Relaxed surfaces of GaSiS (R-3m)

Miller indices refer to the conventional cell with roughly a = 3.7 Å, c = 34.9 Å. A slab's termination, or an adsorbate's site, needn't be the most stable one. Unless it was free, the lattice is the bulk crystal's, which may come from another functional.

A (0001) slab (2 Ga, 2 S and 2 Si atoms), relaxed in r2SCAN:
6
Lattice="3.7124 0 0 -1.8562 3.215 0 0 0 21.5709" pbc="T T F"
S 0 0 6.975
Ga 1.856 1.072 7.975
Si 1.856 1.072 10.371
Si 0 2.143 11.2
Ga 0 2.143 13.596
S 0 0 14.596
